Relaxed structures: Fm-3m YP(100) on F-43m InAs(100)

5 cells of YP(100) on 4 of InAs(100), with [031] along [01-1]; the film is strained by −4.0% and −4.0% in the plane and +0.6% along its normal. The learned potential PET-MAD placed the film on the substrate, for up to three pairs of terminations. DFT then relaxed up to 6 Å on each side of the interface, with the rest of the substrate held and the rest of the film rigid, and the same atoms of each slab alone.

The interface (32 As, 32 In, 25 P and 25 Y atoms), relaxed in r2SCAN+rVV10:
114
Lattice="0 8.6093 0 -8.6093 0 0 0 0 50.4" pbc="T T F"
In -4.298 4.301 7.156
In -8.603 8.605 7.156
As -6.111 0.003 7.281
As -2.489 0.003 7.281
As -6.793 4.307 7.281
As -1.806 4.308 7.281
In -6.456 2.156 8.882
In -2.152 2.154 8.88
In -6.457 6.458 8.88
In -2.151 6.461 8.882
As 0 2.145 10.416
As -4.304 2.159 10.418
As -4.305 6.45 10.416
As 0 6.464 10.418
In -4.305 0 11.926
In 0 0 11.926
In -4.305 4.305 11.926
In 0 4.305 11.926
As -6.457 0 13.448
As -2.152 0 13.448
As -6.457 4.305 13.448
As -2.152 4.305 13.448
In -6.457 2.152 14.97
In -2.152 2.152 14.97
In -6.457 6.457 14.97
In -2.152 6.457 14.97
As -4.305 2.152 16.492
As 0 2.152 16.492
As -4.305 6.457 16.492
As 0 6.457 16.492
In -4.305 0 18.014
In 0 0 18.014
In -4.305 4.305 18.014
In 0 4.305 18.014
As -6.457 0 19.536
As -2.152 0 19.536
As -6.457 4.305 19.536
As -2.152 4.305 19.536
In -6.457 2.152 21.058
In -2.152 2.152 21.058
In -6.457 6.457 21.058
In -2.152 6.457 21.058
As -4.305 2.152 22.58
As 0 2.152 22.58
As -4.305 6.457 22.58
As 0 6.457 22.58
In -4.305 0 24.102
In 0 0 24.102
In -4.305 4.305 24.102
In 0 4.305 24.102
As -6.472 4.346 25.608
As -6.441 8.515 25.6
As -2.169 8.592 25.629
As -2.145 4.383 25.653
In -6.539 2.106 26.993
In -2.326 2.191 27.091
In -6.298 6.438 27.253
In -2.038 6.505 27.282
As -0.152 1.511 28.506
As -4.558 2.803 28.621
As -8.407 6.48 28.87
As -4.148 6.459 28.896
In -8.453 3.907 29.291
In -4.338 0.394 29.365
Y -0.494 0.512 31.45
P -3.087 1.334 31.744
P -6.491 8.342 31.712
Y -5.665 2.301 31.842
P -8.295 3.177 31.823
Y -7.438 5.779 31.873
P -1.423 6.552 31.917
Y -2.32 4 31.971
P -4.886 4.833 31.969
Y -3.965 7.339 31.994
P -0.53 0.569 34.644
Y -3.111 1.391 34.705
P -5.704 2.267 34.695
Y -8.286 3.132 34.725
P -2.26 3.979 34.727
P -7.434 5.735 34.724
Y -1.389 6.6 34.721
Y -6.577 8.317 34.675
Y -4.86 4.85 34.755
P -3.993 7.438 34.772
Y -0.541 0.554 37.586
P -3.124 1.415 37.586
Y -5.707 2.276 37.586
P -8.29 3.137 37.586
Y -2.263 3.998 37.586
P -4.846 4.859 37.586
Y -7.429 5.72 37.586
P -1.402 6.581 37.586
Y -3.985 7.442 37.586
P -6.568 8.303 37.586
P -0.541 0.555 40.425
Y -3.122 1.416 40.443
P -5.706 2.277 40.425
Y -8.288 3.138 40.443
P -2.263 3.999 40.425
Y -4.844 4.859 40.443
P -7.428 5.721 40.425
Y -1.4 6.581 40.443
P -3.985 7.443 40.425
Y -6.566 8.303 40.443
Y -0.539 0.554 43.203
Y -5.705 2.276 43.203
Y -2.261 3.998 43.203
Y -7.427 5.72 43.203
Y -3.983 7.441 43.203
P -3.121 1.416 43.336
P -8.287 3.138 43.336
P -4.843 4.86 43.336
P -1.399 6.582 43.336
P -6.565 8.303 43.336

The strained slab of Fm-3m YP(100) alone (25 P and 25 Y atoms), relaxed in r2SCAN+rVV10:
50
Lattice="0 8.6093 0 -8.6093 0 0 0 0 25.6" pbc="T T F"
P -3.153 1.419 7.051
P -8.319 3.141 7.051
P -4.875 4.863 7.051
P -1.432 6.585 7.051
P -6.597 8.307 7.051
Y -0.572 0.557 7.182
Y -5.737 2.279 7.182
Y -2.293 4.001 7.182
Y -7.459 5.723 7.182
Y -4.015 7.445 7.182
Y -3.155 1.418 9.939
Y -8.321 3.14 9.939
Y -4.877 4.862 9.939
Y -1.433 6.584 9.939
Y -6.599 8.306 9.939
P -0.573 0.559 9.96
P -5.739 2.281 9.96
P -2.295 4.003 9.96
P -7.461 5.724 9.96
P -4.017 7.446 9.96
Y -0.571 0.559 12.799
P -3.154 1.42 12.799
Y -5.737 2.281 12.799
P -8.32 3.142 12.799
Y -2.293 4.003 12.799
P -4.876 4.864 12.799
Y -7.459 5.725 12.799
P -1.432 6.586 12.799
Y -4.015 7.447 12.799
P -6.598 8.308 12.799
P -0.571 0.56 15.638
P -5.736 2.282 15.638
P -2.293 4.004 15.638
P -7.458 5.726 15.638
P -4.015 7.448 15.638
Y -3.152 1.421 15.656
Y -8.318 3.143 15.656
Y -4.874 4.864 15.656
Y -1.43 6.586 15.656
Y -6.596 8.308 15.656
Y -0.569 0.559 18.416
Y -5.735 2.281 18.416
Y -2.291 4.003 18.416
Y -7.457 5.725 18.416
Y -4.013 7.446 18.416
P -3.151 1.421 18.549
P -8.317 3.143 18.549
P -4.873 4.865 18.549
P -1.429 6.587 18.549
P -6.595 8.308 18.549

The interface (32 As, 32 In, 25 P and 25 Y atoms), relaxed in r2SCAN+rVV10:
114
Lattice="0 8.6093 0 -8.6093 0 0 0 0 51.2" pbc="T T F"
As -2.156 0.004 6.757
As -6.461 4.309 6.757
In -2.152 1.643 8.687
In -6.458 2.656 8.673
In -6.457 5.948 8.687
In -2.154 6.961 8.673
As -8.605 2.158 10.127
As -4.31 2.157 10.126
As -4.301 6.463 10.127
As -0.005 6.462 10.126
In -8.585 0.006 11.674
In -4.329 0.006 11.674
In -4.281 4.311 11.674
In -0.025 4.31 11.674
As -6.457 0 13.186
As -2.152 0 13.186
As -6.457 4.305 13.186
As -2.152 4.305 13.186
In -6.457 2.152 14.708
In -2.152 2.152 14.708
In -6.457 6.457 14.708
In -2.152 6.457 14.708
As -4.305 2.152 16.23
As 0 2.152 16.23
As -4.305 6.457 16.23
As 0 6.457 16.23
In -4.305 0 17.752
In 0 0 17.752
In -4.305 4.305 17.752
In 0 4.305 17.752
As -6.457 0 19.274
As -2.152 0 19.274
As -6.457 4.305 19.274
As -2.152 4.305 19.274
In -6.457 2.152 20.796
In -2.152 2.152 20.796
In -6.457 6.457 20.796
In -2.152 6.457 20.796
As -4.305 2.152 22.318
As 0 2.152 22.318
As -4.305 6.457 22.318
As 0 6.457 22.318
In -4.305 0 23.84
In 0 0 23.84
In -4.305 4.305 23.84
In 0 4.305 23.84
As -6.457 0 25.362
As -2.152 0 25.362
As -6.457 4.305 25.362
As -2.152 4.305 25.362
In -6.253 2.109 26.857
In -2.224 2.19 26.857
In -2.321 6.419 26.907
In -6.466 6.513 26.944
As -8.547 2.024 28.071
As -0.12 6.374 28.312
As -4.238 2.316 28.604
As -4.358 6.658 28.633
In -8.004 4.137 29.52
In -0.464 8.608 29.675
In -5.248 4.494 29.95
In -3.396 0.247 30.074
As -6.786 0.019 31.067
As -1.198 3.131 31.161
P -5.613 4.808 32.715
Y -1.322 0.545 32.93
P -3.898 1.364 32.902
Y -6.481 2.208 33.002
Y -8.256 5.667 32.977
P -2.192 6.567 32.982
Y -3.053 3.997 33.123
Y -4.769 7.395 33.058
P -7.381 8.225 33.25
P -0.434 3.11 33.305
P -1.313 0.513 35.89
Y -3.884 1.366 35.879
P -6.465 2.243 35.871
P -3.047 3.959 35.917
Y -5.619 4.814 35.911
P -8.186 5.68 35.855
Y -2.163 6.553 35.869
P -4.754 7.391 35.87
Y -7.335 8.267 35.947
Y -0.458 3.097 35.972
Y -1.31 0.512 38.763
P -3.893 1.373 38.763
Y -6.476 2.234 38.763
P -0.449 3.095 38.763
Y -3.032 3.956 38.763
P -5.615 4.817 38.763
Y -8.197 5.678 38.763
P -2.171 6.538 38.763
Y -4.754 7.399 38.763
P -7.337 8.26 38.763
P -1.31 0.513 41.602
Y -3.891 1.373 41.62
P -6.475 2.235 41.602
Y -0.447 3.095 41.62
P -3.031 3.957 41.602
Y -5.613 4.817 41.62
P -8.197 5.679 41.602
Y -2.169 6.539 41.62
P -4.753 7.401 41.602
Y -7.335 8.261 41.62
Y -1.308 0.512 44.38
Y -6.474 2.234 44.38
Y -3.03 3.955 44.38
Y -8.195 5.677 44.38
Y -4.752 7.399 44.38
P -3.89 1.374 44.513
P -0.446 3.095 44.513
P -5.612 4.817 44.513
P -2.168 6.539 44.513
P -7.333 8.261 44.513
